Relaxed surfaces of Ba5Ga6O14 (Cmc21)

Miller indices refer to the conventional cell with roughly a = 12.3 Å, b = 11.9 Å, c = 11.5 Å. A slab's termination, or an adsorbate's site, needn't be the most stable one. Unless it was free, the lattice is the bulk crystal's, which may come from another functional.

A (111) slab (20 Ba, 24 Ga and 56 O atoms), relaxed in r2SCAN with the first 41 atoms held:
100
Lattice="8.4167 0 0 0.2566 14.2043 0 0 0 29.6093" pbc="T T F"
O 2.016 7.469 12.268
O 5.624 7.891 12.4
O 2.503 14.114 12.499
Ga 1.053 12.923 12.584
O 6.58 10.973 12.65
Ba 6.258 1.592 12.798
O 5.263 13.527 12.843
Ga 1.365 5.848 12.98
Ba 8.068 8.926 13.05
O 1.739 11.255 13.005
Ba 1.23 2.253 13.252
Ga 6.538 12.439 13.675
O 8.091 13.509 13.712
O 3.873 2.655 13.841
Ga 6.85 4.951 13.767
O 8.229 6.203 13.99
O 7.542 3.317 14.321
O 2.64 5.378 14.266
Ba 4.058 7.546 14.36
O 3.892 10.157 14.679
Ba 3.588 0.058 14.884
Ga 3.887 4.112 14.931
O 5.4 5.225 14.929
Ga 2.188 10.958 14.85
O 1.061 9.589 15.342
O 5.888 12.243 15.434
O 6.59 9.206 15.792
O 2.28 12.496 15.798
Ga 5.284 10.518 15.856
O 1.057 1.921 16.041
Ga 7.826 2.905 16.144
Ba 1.389 6.012 16.446
O 6.585 1.605 16.541
Ba 8.253 13.424 16.592
O 3.181 3.95 16.664
Ga 8.238 9.598 16.7
Ba 6.417 6.643 16.941
O 7.976 4.407 17.14
O 3.774 7.326 17.149
O 3.755 1.142 17.281
Ga 2.363 2.374 17.274
O 4.152 1.491 7.792
Ba 4.146 4.347 7.98
O 1.42 0.221 8.921
Ga 2.717 1.461 8.957
Ga 5.459 1.411 9.106
O 6.693 0.084 9.235
O 2.324 3.239 9.167
Ba 1.948 11.253 9.32
O 5.793 3.195 9.377
O 1.295 6.806 9.37
Ga 8.268 7.862 9.56
O 8.155 9.617 9.674
O 6.922 6.691 9.789
Ba 8.257 4.18 9.897
Ga 8.376 0.337 10.031
O 3.074 9.154 10.012
Ba 6.605 11.722 10.079
O 4.067 6.175 10.318
Ga 2.682 7.443 10.445
O 4.062 1.091 10.511
O 4.039 12.207 10.452
O 0.375 12.838 10.862
O 8.202 1.732 11.175
Ga 5.704 6.563 11.171
Ba 3.783 3.806 11.385
Ga 3.969 13.706 11.447
O 1.291 4.418 11.915
O 6.186 4.919 12.047
Ba 4.117 10.152 12.093
O 8.456 7.981 17.622
O 4.546 10.337 17.586
O 8.108 11.009 17.836
Ba 3.791 12.826 17.893
Ga 5.419 1.61 18.02
Ga 3.829 8.745 18.277
O 1.595 13.761 18.762
O 1.88 2.695 19.009
Ba 3.75 5.219 19.005
O 5.685 0.052 19.139
O 5.43 3.043 19.142
O 1.364 6.043 19.324
Ga 0.919 7.811 19.284
O 2.312 9.028 19.284
O 5.238 8.162 19.424
Ba 8.056 3.965 19.651
Ba 6.308 10.702 19.728
Ga 1.514 1.021 19.829
Ba 1.469 11.452 20.068
Ga 6.496 7.284 20.369
O 4.106 12.179 20.402
O 7.963 8.309 20.497
O 8.251 1.387 20.564
O 6.081 5.588 20.567
Ga 7.329 14.189 20.599
O 7.777 12.473 20.791
Ga 4.6 13.842 20.795
O 3.022 0.915 20.934
Ba 4.805 2.686 21.474
O 5.672 0.407 21.808

A (110) slab (20 Ba, 24 Ga and 56 O atoms), relaxed in r2SCAN:
100
Lattice="8.4167 0 0 0 11.4449 0 0 0 32.7563" pbc="T T F"
Ba 1.851 5.323 7.875
O 0.324 7.313 8.026
Ba 6.578 6.267 8.118
O 3.962 6.837 8.153
O 2.196 9.655 8.337
Ga 3.488 8.444 8.822
O 8.035 4.266 9.04
Ga 0.797 8.678 9.12
O 4.889 9.468 9.405
O 3.005 4.054 9.603
Ba 3.292 0.077 9.812
Ga 8.136 2.802 10.007
O 7.98 9.665 10.014
O 2.173 7.84 10.315
O 1.228 1.879 10.426
O 6.464 7.149 10.46
Ga 6.323 8.987 10.486
Ba 4.194 5.965 10.715
O 6.818 2.019 10.916
Ga 2.528 3.089 11.048
O 3.952 2.046 11.663
O 2.37 10.374 11.908
Ga 2.32 8.572 12.086
O 5.958 9.811 12.136
Ga 5.643 2.713 12.162
Ba 7.932 5.859 12.198
Ba 8.225 11.383 12.193
O 1.836 4.163 12.424
O 5.634 4.511 12.364
O 3.887 7.694 12.659
O 1.016 7.812 13.171
Ga 5.306 8.645 13.385
Ba 3.628 0.374 13.621
O 1.246 1.431 13.828
O 6.093 1.827 13.782
Ga 1.25 3.216 13.941
Ba 3.908 5.457 14.065
O 6.66 7.567 14.092
Ga 8.328 8.459 14.51
O 8.13 4.11 14.559
O 8.206 10.249 14.664
O 4.452 9.54 14.788
Ga 6.761 2.964 15.105
O 2.526 3.619 15.245
O 5.314 3.906 15.806
Ba 6.258 11.103 15.984
Ba 1.2 0.507 16.222
O 0.255 7.681 16.198
Ga 3.811 8.676 16.319
O 3.84 1.138 16.401
Ga 3.836 2.953 16.437
O 3.807 6.86 16.355
Ba 6.447 6.229 16.535
O 7.392 1.958 16.558
Ba 1.389 5.38 16.773
O 2.332 9.629 16.951
O 5.12 9.341 17.512
Ga 0.886 8.687 17.651
O 3.194 3.817 17.968
O 7.857 4.527 18.092
Ga 7.735 2.737 18.246
O 7.934 9.833 18.197
O 0.987 1.845 18.664
Ba 3.739 11.18 18.691
Ga 6.397 8.938 18.815
O 6.4 7.153 18.928
O 1.554 7.549 18.974
Ba 4.018 6.096 19.135
Ga 2.341 2.923 19.371
O 6.63 2.089 19.585
O 3.76 1.972 20.097
O 5.811 9.886 20.333
O 2.012 10.234 20.392
Ba 8.131 0.136 20.558
O 1.689 4.088 20.621
Ba 7.838 5.66 20.563
Ga 2.004 8.435 20.595
Ga 5.327 2.85 20.67
O 5.276 4.651 20.848
O 3.695 7.769 21.093
Ga 5.119 8.812 21.708
O 0.829 7.741 21.84
Ba 3.452 0.243 22.041
O 1.183 1.426 22.296
Ga 1.323 3.265 22.271
O 6.419 7.601 22.331
O 5.474 2.117 22.441
O 8.083 3.943 22.742
Ga 7.927 8.524 22.749
Ba 4.355 5.799 22.945
O 4.642 9.776 23.153
O 2.758 3.746 23.351
Ga 6.85 2.955 23.637
O 8.028 9.988 23.716
Ga 4.159 2.721 23.935
O 5.451 3.932 24.419
Ba 1.069 0.545 24.638
O 3.685 1.115 24.603
O 7.323 1.59 24.731
Ba 5.796 11.045 24.881

A (101) slab (30 Ba, 36 Ga and 84 O atoms), relaxed in r2SCAN with the first 50 atoms held:
150
Lattice="11.7202 0 0 0 16.643 0 0 0 27.8023" pbc="T T F"
O 5.79 4.735 12.055
Ga 1.811 7.008 12.057
O 0.071 13.057 12.055
Ga 4.049 15.33 12.057
Ba 4.281 2.371 12.263
O 9.451 4.924 12.254
Ba 1.58 10.693 12.263
O 8.13 13.245 12.254
O 1.893 5.253 12.602
O 3.967 13.575 12.602
Ba 7.8 3.015 12.757
Ba 9.781 11.337 12.757
O 5.189 7.725 12.963
O 0.671 16.046 12.963
O 10.039 7.876 13.138
O 7.541 16.197 13.138
O 4.09 0.047 13.248
O 1.77 8.369 13.248
Ga 5.769 5.986 13.376
Ga 0.091 14.308 13.376
Ga 9.391 6.153 13.552
Ga 8.189 14.475 13.552
O 7.56 6.417 13.83
O 10.02 14.739 13.83
Ba 10.141 0.685 13.86
Ba 7.44 9.006 13.86
O 0.306 3.421 14.279
Ga 1.811 4.615 14.325
O 5.554 11.743 14.279
Ga 4.049 12.936 14.325
Ba 1.939 1.144 14.53
O 3.239 3.383 14.462
Ba 3.921 9.465 14.53
O 2.621 11.704 14.462
O 6.166 2.642 15.018
O 9.099 2.826 14.989
O 11.414 10.963 15.018
O 8.481 11.148 14.989
O 5.189 5.48 15.089
O 0.671 13.801 15.089
O 10.039 5.647 15.249
O 7.541 13.968 15.249
Ga 10.596 3.861 15.371
Ba 0.133 7.888 15.383
Ga 6.985 12.182 15.371
Ba 5.727 16.209 15.383
Ga 4.736 3.708 15.516
Ga 1.124 12.03 15.516
O 1.77 5.73 15.748
O 4.09 14.052 15.748
Ba 9.452 7.584 7.781
Ba 8.129 15.905 7.781
O 6.199 0.566 8.143
O 11.381 8.887 8.143
O 2.243 0.818 8.342
O 3.617 9.139 8.342
O 9.469 4.943 8.534
O 8.111 13.264 8.534
O 9.472 1.617 8.56
Ga 8.837 3.297 8.588
Ba 1.826 7.646 8.587
O 8.108 9.938 8.56
Ga 8.744 11.618 8.588
Ba 4.034 15.967 8.587
O 7.059 3.47 9.002
O 10.522 11.792 9.002
Ga 6.078 1.927 9.335
Ga 11.502 10.249 9.335
Ga 2.402 2.243 9.381
O 2.038 4.035 9.365
Ga 3.458 10.565 9.381
O 3.822 12.356 9.365
O 4.332 2.444 9.647
O 1.529 10.765 9.647
Ba 4.243 5.026 9.744
Ba 1.617 13.347 9.744
Ga 9.921 0.805 10.218
O 6.237 7.913 10.215
Ga 7.659 9.126 10.218
O 11.344 16.235 10.215
O 9.095 7.856 10.267
O 8.485 16.178 10.267
Ba 7.74 5.71 10.522
Ba 9.84 14.032 10.522
O 3.24 7.17 10.812
O 2.62 15.492 10.812
O 0.315 6.984 10.895
O 5.545 15.306 10.895
O 6.524 1.477 11.097
O 11.056 9.799 11.097
O 1.771 1.719 11.194
Ba 0.022 4.033 11.181
Ga 4.689 8.29 11.201
O 4.089 10.041 11.194
Ba 5.838 12.355 11.181
Ga 1.171 16.612 11.201
Ga 10.608 8.036 11.37
Ga 6.972 16.358 11.37
O 9.943 1.97 11.575
O 7.637 10.291 11.575
O 11.686 0.382 16.189
Ga 7.68 2.51 16.175
O 5.895 8.704 16.189
Ga 9.9 10.832 16.175
Ba 7.724 6.111 16.5
Ba 9.856 14.432 16.5
O 7.894 0.761 16.679
O 9.686 9.082 16.679
O 3.586 0.548 16.83
O 2.274 8.869 16.83
O 10.782 3.342 17.15
Ba 4.074 6.765 17.095
O 6.798 11.663 17.15
Ba 1.786 15.086 17.095
O 4.197 3.704 17.277
O 1.663 12.025 17.277
Ga 11.678 1.702 17.426
Ga 5.902 10.024 17.426
O 7.59 3.785 17.474
O 9.99 12.107 17.474
Ga 3.286 2.14 17.733
Ga 2.575 10.461 17.733
O 1.543 2.525 17.816
O 4.318 10.847 17.816
Ba 0.978 5.05 18.042
Ba 4.882 13.372 18.042
O 11.588 7.578 18.219
O 5.992 15.899 18.219
Ga 7.529 0.252 18.463
Ga 10.051 8.573 18.463
Ga 1.532 8.215 18.67
Ga 4.328 16.537 18.67
O 6.055 6.307 18.843
O 8.77 7.271 18.849
O 11.525 14.629 18.843
O 8.811 15.592 18.849
O 10.913 1.149 19.06
O 2.496 6.768 19.055
Ga 7.058 7.722 19.134
O 6.668 9.471 19.06
O 3.364 15.089 19.055
Ga 10.523 16.044 19.134
O 4.15 1.612 19.293
Ba 9.331 3.189 19.287
O 1.71 9.934 19.293
Ba 8.249 11.51 19.287
Ba 5.766 3.619 19.353
Ba 0.094 11.941 19.353
O 7.517 1.683 19.583
O 10.064 10.005 19.583

A (221) slab (30 Ba, 36 Ga and 84 O atoms), relaxed in r2SCAN with the first 58 atoms held:
150
Lattice="8.4167 0 0 0.2566 24.3868 0 0 0 27.9338" pbc="T T F"
O 5.624 12.093 11.727
Ba 3.716 7.746 11.848
O 4.466 5.196 12.019
O 8.088 5.845 12.137
Ba 8.068 13.268 12.063
Ba 1.389 0.67 12.187
O 1.324 8.627 12.194
O 6.164 9.079 12.233
Ba 3.845 18.904 12.341
Ba 6.417 1.414 12.487
O 3.774 2.127 12.497
O 0.105 2.893 12.785
Ga 8.082 21.988 12.761
Ga 1.365 10.291 12.851
O 1.313 21.015 12.935
O 3.437 23.137 12.97
Ga 3.76 3.84 13.111
Ga 2.188 15.72 13.228
O 3.892 14.902 13.285
O 8.232 23.708 13.3
O 5.888 17.116 13.432
O 6.842 20.85 13.503
O 8.229 10.913 13.723
Ba 4.058 12.306 13.705
O 2.28 17.46 13.71
Ba 6.258 6.152 13.859
Ga 6.85 9.649 13.857
O 2.247 4.453 14.04
Ga 2.619 21.792 13.994
Ba 1.23 6.914 14.112
O 1.061 14.542 14.08
O 2.64 10.198 14.217
Ba 8.253 18.573 14.216
Ga 5.284 15.577 14.316
O 4.011 20.611 14.342
Ga 0.797 3.333 14.453
O 5.007 3.985 14.534
O 3.873 7.464 14.566
O 6.59 14.299 14.62
Ba 3.931 0.582 14.751
O 7.542 8.233 14.843
O 5.4 10.235 14.897
Ga 5.716 21.196 14.916
O 6.323 1.478 15.058
Ga 3.887 9.166 15.208
O 1.483 1.848 15.321
O 7.835 4.209 15.373
Ga 8.238 14.928 15.382
Ga 6.282 3.171 15.635
O 2.016 22.392 15.665
O 5.624 22.835 15.675
Ba 3.716 18.488 15.796
O 4.466 15.938 15.967
Ba 8.068 24.01 16.011
Ba 1.389 11.413 16.135
O 8.088 16.587 16.086
O 1.324 19.37 16.142
O 6.164 19.822 16.181
Ba 3.974 21.383 7.727
Ba 1.99 14.343 7.868
O 4.463 19.033 8.193
O 1.552 21.956 8.346
Ba 4.241 8.127 8.451
O 8.119 12.865 8.518
Ba 6.686 15.074 8.513
O 4.056 15.809 8.52
O 6.118 22.232 8.536
O 0.457 16.106 8.749
Ga 8.207 11.175 8.981
O 1.282 10.164 9.117
O 3.145 12.589 9.111
Ga 3.961 17.532 9.12
O 4.078 4.259 9.29
Ga 1.258 23.397 9.282
O 6.826 10.126 9.513
O 2.366 6.786 9.59
O 8.009 0.007 9.75
Ga 2.527 5.041 9.825
O 5.697 6.724 9.802
Ba 6.369 19.818 9.786
Ba 4.071 1.796 9.872
Ga 6.87 23.117 9.904
Ga 2.638 11.124 10.018
O 2.411 17.946 10.1
O 2.806 23.974 10.114
O 4.038 9.865 10.26
O 1.349 3.823 10.355
Ga 5.443 5.02 10.39
Ba 8.202 7.854 10.364
Ga 0.989 16.744 10.383
Ba 1.468 20.266 10.367
O 5.239 17.647 10.565
O 3.966 21.15 10.589
O 6.639 3.649 10.676
Ba 4.116 14.292 10.806
O 7.847 21.85 10.886
O 5.516 23.953 10.908
Ga 5.695 10.459 10.986
O 6.619 15.132 11.007
O 8.068 17.82 11.211
Ga 4.036 22.841 11.218
Ga 8.286 4.179 11.449
O 1.683 15.379 11.416
O 1.955 11.618 11.694
Ga 6.52 16.821 11.664
O 3.741 12.858 16.337
Ba 3.597 5.308 16.569
Ga 7.734 8.357 16.698
Ba 6.195 12.064 16.673
O 8.362 13.555 16.658
Ga 1.41 21.039 16.858
O 0.959 7.408 16.953
O 3.533 9.327 17.009
Ga 3.76 14.552 17.049
Ga 1.817 2.165 17.162
O 7.856 10.075 17.171
O 5.661 3.603 17.33
O 6.362 7.251 17.307
O 3.543 1.39 17.386
O 8.201 21.695 17.402
O 1.758 3.91 17.496
O 2.204 15.104 17.832
Ga 7.034 20.327 17.802
Ba 6.19 16.952 17.871
Ba 4.4 23.076 17.915
O 0.69 0.99 18.033
Ga 5.089 2.044 17.996
Ga 2.242 8.239 18.049
Ba 8.03 5.114 18.174
Ga 5.023 8.175 18.211
Ba 1.231 17.52 18.168
O 2.762 21.114 18.182
Ga 0.855 13.942 18.272
O 3.607 7.017 18.39
O 5.066 14.643 18.411
O 3.85 18.287 18.423
O 6.205 0.767 18.537
O 7.626 18.859 18.636
Ga 4.098 19.994 18.672
O 5.554 21.016 18.825
O 1.291 12.301 18.886
Ga 7.78 1.669 19.012
O 7.955 14.97 19.21
O 5.517 9.438 19.32
Ga 6.477 13.96 19.27
O 1.8 9.306 19.385
Ba 3.603 11.207 19.413
O 6.188 12.259 19.522
O 7.529 3.205 19.729
Ba 7.956 10.406 19.755
